Relaxed point defects in HgGaSbTe (R3m)

Each is one defect in a periodic cell, named by the atoms that it adds and removes. Nearby atoms may have rearranged, and its site needn't be the most stable one. Unless it was free, the lattice is the bulk crystal's, which may come from another functional.

One interstitial Cl atom (ClGa12Hg12Sb12Te12, charge -1), relaxed in r2SCAN+rVV10:
49
Lattice="-8.8442 2.5531 -7.4033 -2.211 -8.9358 -7.4033 -11.0552 1.2765 7.4033" pbc="T T T"
Sb -11.049 -6.362 -12.073
Ga -11.062 -3.853 -11.18
Te -4.416 -7.793 -8.681
Te -6.566 -3.802 -8.688
Te -8.971 0.07 -8.68
Te -15.52 -3.868 -8.554
Te -10.959 -3.827 -8.559
Hg -17.682 -5.267 -7.382
Hg -21.973 -5.037 -7.391
Hg -13.209 -5.043 -7.408
Hg -11.155 -1.24 -7.385
Hg -4.38 -5.423 -7.265
Hg -8.641 -5.016 -7.323
Hg -15.436 -1.271 -7.347
Hg -6.895 -1.129 -7.309
Sb -17.731 -5.14 -4.667
Sb -13.252 -5.082 -4.689
Sb -19.954 -1.279 -4.67
Sb -11.085 -1.274 -4.667
Sb -13.281 2.534 -4.677
Sb -8.834 -5.096 -4.612
Sb -15.531 -1.295 -4.638
Sb -6.75 -1.224 -4.561
Sb -4.447 -5.216 -4.528
Ga -4.404 -2.525 -4.1
Ga -11.057 -6.373 -3.877
Ga -15.456 -6.33 -3.895
Ga -17.766 -2.588 -3.878
Ga -13.278 -2.546 -3.869
Ga -15.485 1.284 -3.873
Ga -11.048 1.288 -3.935
Ga -6.661 -6.438 -3.772
Ga -8.903 -2.539 -3.78
Ga -6.677 1.295 -3.783
Te -13.338 -2.566 -1.268
Te -4.488 -2.596 -1.33
Te -15.522 1.204 -1.273
Te -10.923 1.349 -1.318
Te -10.975 -6.347 -1.245
Te -8.885 -2.584 -1.161
Te -6.581 1.334 -1.161
Hg -11.17 -3.766 0.014
Hg -4.416 -0.117 0.007
Hg -8.757 -0.008 -0.008
Hg -13.036 0.108 -0.017
Cl -15.509 -1.302 0.933
Sb -8.826 0.015 2.71
Sb -13.157 0.075 2.734
Ga -11.01 -1.264 3.51

One interstitial Cl atom (ClGa12Hg12Sb12Te12, charge +1), relaxed in r2SCAN+rVV10:
49
Lattice="-8.8442 2.5531 -7.4033 -2.211 -8.9358 -7.4033 -11.0552 1.2765 7.4033" pbc="T T T"
Sb -11.291 -6.205 -12.138
Ga -10.88 -3.668 -11.098
Te -4.464 -7.998 -8.831
Te -8.79 -0.071 -8.665
Te -6.471 -3.866 -8.552
Te -15.443 -3.81 -8.644
Te -11.015 -3.853 -8.527
Hg -13.278 -5.162 -7.402
Hg -8.705 -5.065 -7.357
Hg -17.67 -4.974 -7.391
Hg -10.978 -1.237 -7.38
Sb -4.296 -5.99 -4.951
Cl -5.327 -3.628 -4.917
Sb -13.235 -5.06 -4.688
Sb -17.763 -5.023 -4.677
Sb -15.514 -1.325 -4.671
Sb -11.061 -1.289 -4.665
Sb -6.88 -0.925 -4.687
Sb -13.421 2.371 -4.655
Sb -8.756 -5.108 -4.642
Sb -19.823 -1.164 -4.648
Ga -15.487 -6.29 -4.01
Ga -11.009 -6.336 -3.876
Ga -13.275 -2.53 -3.892
Ga -15.631 1.191 -3.869
Ga -11.138 1.242 -3.861
Ga -6.809 1.578 -3.862
Ga -6.683 -6.627 -3.841
Ga -17.678 -2.524 -3.786
Ga -8.842 -2.543 -3.832
Ga -4.554 -1.77 -3.703
Te -13.252 -2.596 -1.254
Te -4.459 -2.642 -1.265
Te -15.499 1.37 -1.253
Te -11.078 -6.346 -1.244
Te -8.874 -2.474 -1.212
Te -11.11 1.238 -1.237
Te -6.615 1.34 -1.249
Hg -15.282 -4.23 -0.298
Hg -13.367 -0.048 -0.081
Hg -11.006 -3.824 0.037
Hg -6.722 -3.79 0.014
Hg -4.466 -0.105 0.04
Hg -17.548 0.001 0.031
Hg -8.802 0.129 0.004
Hg -19.819 3.734 -0.033
Sb -13.287 0.113 2.624
Sb -8.893 0.049 2.719
Ga -11.108 -1.162 3.534
